Relaxed point defects in Ag2AlBO4 (I-4)

Each is one defect in a periodic cell, named by the atoms that it adds and removes. Nearby atoms may have rearranged, and its site needn't be the most stable one. Unless it was free, the lattice is the bulk crystal's, which may come from another functional.

B in place of one O atom (Ag16Al8B9O31, charge -1, atomic moments summing to 1.4 μB), loosely relaxed in r2SCAN:
64
Lattice="-9.6741 0 0 0 -9.6741 0 -4.837 -4.837 7.4273" pbc="T T T"
Ag -0.035 -9.663 0.008
Al -2.406 -7.242 0.04
Al -2.446 -2.414 0.021
Ag -4.819 -9.514 0.081
O -6.661 -1.065 0.903
O -7.817 -8.605 0.955
O -6.683 -5.923 0.991
O -1.833 -5.916 1.034
O -7.805 -3.768 0.966
O -2.957 -3.753 1.042
O -1.867 -1.085 1.025
O -2.913 -8.559 1.093
B -7.254 -9.719 1.762
B -7.236 -4.832 1.823
Ag -9.731 -2.528 1.784
Ag -4.859 -2.413 1.798
B -2.42 -9.703 1.892
Ag -4.854 -7.219 1.868
B -2.401 -4.844 1.874
Ag -9.609 -7.345 2.083
O -8.369 -10.396 2.487
O -3.536 -10.247 2.711
O -6.195 -9.183 2.655
O -8.328 -5.352 2.705
O -3.474 -5.403 2.74
O -10.991 -4.281 2.731
O -6.149 -4.273 2.663
O -11.02 -9.229 2.782
Al -9.592 -9.855 3.621
Al -4.869 -9.668 3.7
Al -9.652 -4.819 3.736
Al -4.835 -4.824 3.693
Ag -7.234 -2.444 3.685
Ag -2.452 -2.431 3.729
Ag -11.995 -7.28 3.76
Ag -7.256 -7.247 3.771
O -10.216 -11.131 4.656
O -5.416 -10.981 4.747
O -4.313 -8.328 4.703
O -5.401 -6.159 4.691
O -4.33 -3.483 4.711
B -8.903 -8.286 4.778
O -9.045 -3.526 4.753
O -10.27 -6.016 4.856
Ag -7.316 -9.691 5.348
Ag -12.032 -9.659 5.506
B -9.664 -12.146 5.58
B -4.854 -12.073 5.583
B -4.854 -7.239 5.566
Ag -7.244 -4.853 5.608
Ag -12.147 -4.811 5.568
B -9.686 -7.106 5.678
O -10.791 -12.654 6.393
O -5.922 -12.625 6.445
O -13.426 -11.519 6.406
O -5.925 -7.752 6.449
O -10.802 -7.75 6.435
O -13.45 -6.685 6.401
O -8.626 -11.607 6.494
O -8.686 -6.546 6.649
Ag -9.614 -9.606 7.18
Al -12.102 -12.083 7.416
Ag -4.877 -9.678 7.382
Al -12.134 -7.243 7.415

B in place of one O atom (Ag16Al8B9O31, charge -3), loosely relaxed in r2SCAN:
64
Lattice="-9.6741 0 0 0 -9.6741 0 -4.837 -4.837 7.4273" pbc="T T T"
Ag -4.87 -9.519 0.029
Al -7.288 -7.235 0.004
Ag -0.063 -0.071 0.009
Al -2.381 -7.25 0.054
O -7.831 -8.658 0.87
O -7.758 -3.77 0.933
O -6.681 -1.097 0.894
O -1.781 -5.94 1.046
O -2.902 -3.795 0.97
O -1.935 -1.118 0.969
O -2.953 -8.578 1.056
O -6.758 -5.955 1.07
B -7.297 -9.748 1.734
Ag -9.715 -2.539 1.732
Ag -4.85 -2.476 1.751
B -2.532 -9.782 1.852
Ag -4.866 -7.263 1.898
B -7.253 -4.804 1.858
B -2.366 -4.846 1.85
Ag -9.495 -7.316 2.214
O -8.442 -10.405 2.442
O -3.722 -10.323 2.581
O -6.266 -9.21 2.634
O -6.108 -4.266 2.647
O -3.452 -5.386 2.701
O -10.996 -4.252 2.728
O -11.24 -9.415 2.831
O -8.329 -5.188 2.767
Al -9.676 -9.758 3.556
Ag -7.256 -12.078 3.697
Ag -12.088 -12.046 3.729
Al -4.956 -9.705 3.682
Ag -11.887 -7.287 3.704
Al -4.792 -4.811 3.669
Al -9.68 -4.762 3.778
Ag -7.14 -7.169 3.942
B -8.999 -8.07 4.465
O -10.194 -11.035 4.693
O -4.308 -8.383 4.659
O -5.262 -6.166 4.659
O -4.321 -3.473 4.698
O -5.444 -11.009 4.755
O -9.077 -3.446 4.764
O -10.308 -5.862 4.992
Ag -7.546 -9.558 5.346
Ag -12.028 -9.636 5.462
B -4.761 -7.257 5.531
B -9.641 -12.052 5.598
B -4.864 -12.078 5.578
B -9.675 -7.063 5.639
Ag -7.256 -4.829 5.594
Ag -12.188 -4.725 5.594
O -13.325 -6.731 6.312
O -13.433 -11.525 6.397
O -10.727 -7.801 6.42
O -5.908 -12.659 6.455
O -10.747 -12.534 6.455
O -8.551 -11.54 6.474
O -5.808 -7.692 6.485
O -8.686 -6.569 6.647
Ag -9.703 -9.671 7.379
Ag -4.863 -9.679 7.351
Al -12.064 -7.274 7.373
Al -7.269 -7.289 7.372

B in place of one O atom (Ag16Al8B9O31, charge +2, atomic moments summing to 0.7 μB), loosely relaxed in r2SCAN:
64
Lattice="-9.6741 0 0 0 -9.6741 0 -4.837 -4.837 7.4273" pbc="T T T"
Al -7.253 -7.227 0.005
Al -2.395 -7.229 0.026
Ag -9.674 -4.872 0.009
Ag -4.893 -4.875 0.013
Ag -4.853 -9.61 0.115
Al -7.401 -2.403 0.069
O -2.004 -1.101 0.854
O -6.687 -1.048 0.928
O -7.83 -8.571 0.99
O -2.993 -8.597 0.969
O -3.003 -3.807 1.021
O -6.728 -5.924 1.068
O -1.841 -5.943 1.088
O -7.857 -3.76 1.069
B -7.261 -9.674 1.795
B -2.449 -9.709 1.788
Ag -9.662 -7.243 1.874
Ag -4.783 -7.186 1.854
B -2.413 -4.856 1.911
B -7.259 -4.828 1.904
Ag -9.767 -2.398 1.861
Ag -4.828 -2.426 1.864
O -8.346 -10.285 2.607
O -10.98 -9.197 2.623
O -3.504 -10.242 2.669
O -6.17 -9.133 2.654
O -10.996 -4.251 2.728
O -6.154 -4.269 2.708
O -8.317 -5.406 2.826
O -3.465 -5.408 2.796
Ag -7.22 -7.299 3.519
Ag -2.384 -7.342 3.623
Ag -7.243 -2.432 3.633
Ag -12.087 -12.072 3.739
Al -9.634 -9.715 3.652
Al -4.827 -9.66 3.674
Al -4.843 -4.844 3.74
Al -9.665 -4.748 3.751
O -10.201 -10.968 4.744
O -5.359 -10.995 4.699
O -4.271 -8.306 4.655
O -5.475 -6.178 4.723
O -4.3 -3.491 4.724
O -9.072 -3.465 4.779
O -10.296 -5.997 4.881
B -8.515 -8.276 5.014
Ag -7.186 -9.867 5.397
Ag -12.125 -9.688 5.487
B -4.855 -7.263 5.547
B -9.643 -12.053 5.618
B -4.816 -12.067 5.573
Ag -12.209 -4.721 5.632
Ag -7.204 -4.74 5.563
B -10.004 -6.972 5.766
O -8.569 -7.268 6.007
O -13.393 -11.503 6.396
O -5.888 -7.881 6.407
O -13.47 -6.69 6.398
O -10.723 -12.595 6.463
O -5.891 -12.583 6.451
O -8.562 -11.488 6.459
O -10.837 -7.721 6.512
Al -7.199 -7.399 7.415
Ag -4.871 -4.835 7.422

B in place of one O atom (Ag16Al8B9O31, charge -2, atomic moments summing to 0.7 μB), loosely relaxed in r2SCAN:
64
Lattice="-9.6741 0 0 0 -9.6741 0 -4.837 -4.837 7.4273" pbc="T T T"
Ag -4.83 -9.548 0.036
Al -7.283 -7.237 0.026
Al -2.378 -7.243 0.062
O -7.826 -8.649 0.906
O -7.762 -3.76 0.908
O -6.674 -1.083 0.872
O -2.919 -3.803 0.966
O -1.898 -1.114 0.979
O -2.928 -8.578 1.072
O -6.747 -5.94 1.074
O -1.773 -5.943 1.073
B -7.28 -9.751 1.739
Ag -9.707 -2.552 1.739
Ag -4.853 -2.442 1.748
B -7.253 -4.777 1.846
B -2.476 -9.757 1.864
Ag -4.851 -7.259 1.876
B -2.375 -4.844 1.862
Ag -9.51 -7.32 2.198
O -8.412 -10.431 2.451
O -3.64 -10.312 2.62
O -6.111 -4.232 2.639
O -6.247 -9.228 2.655
O -3.464 -5.388 2.71
O -11.013 -4.233 2.737
O -11.141 -9.353 2.818
O -8.338 -5.148 2.75
Al -9.629 -9.834 3.587
Ag -12.102 -12.062 3.747
Ag -7.242 -12.091 3.721
Al -4.915 -9.712 3.68
Ag -11.921 -7.282 3.718
Al -4.81 -4.808 3.67
Ag -7.179 -7.14 3.783
Al -9.686 -4.748 3.773
B -8.979 -8.084 4.477
O -4.303 -8.361 4.639
O -5.338 -6.17 4.641
O -10.215 -11.066 4.716
O -4.33 -3.479 4.711
O -5.433 -10.99 4.772
O -9.072 -3.46 4.795
O -10.324 -5.886 4.952
Ag -7.516 -9.586 5.342
Ag -12.041 -9.653 5.487
B -4.821 -7.269 5.508
B -9.646 -12.072 5.631
B -4.859 -12.075 5.591
B -9.691 -7.076 5.618
Ag -7.248 -4.827 5.589
Ag -12.185 -4.73 5.598
O -13.422 -11.528 6.408
O -10.761 -7.778 6.388
O -5.916 -7.774 6.379
O -13.429 -6.731 6.352
O -10.738 -12.566 6.493
O -5.907 -12.65 6.463
O -8.56 -11.533 6.497
O -8.667 -6.587 6.598
Ag -4.86 -9.678 7.375
Ag -9.717 -9.647 7.363
Al -12.097 -7.25 7.352
Al -7.271 -7.282 7.393
Ag -4.879 -4.878 7.425
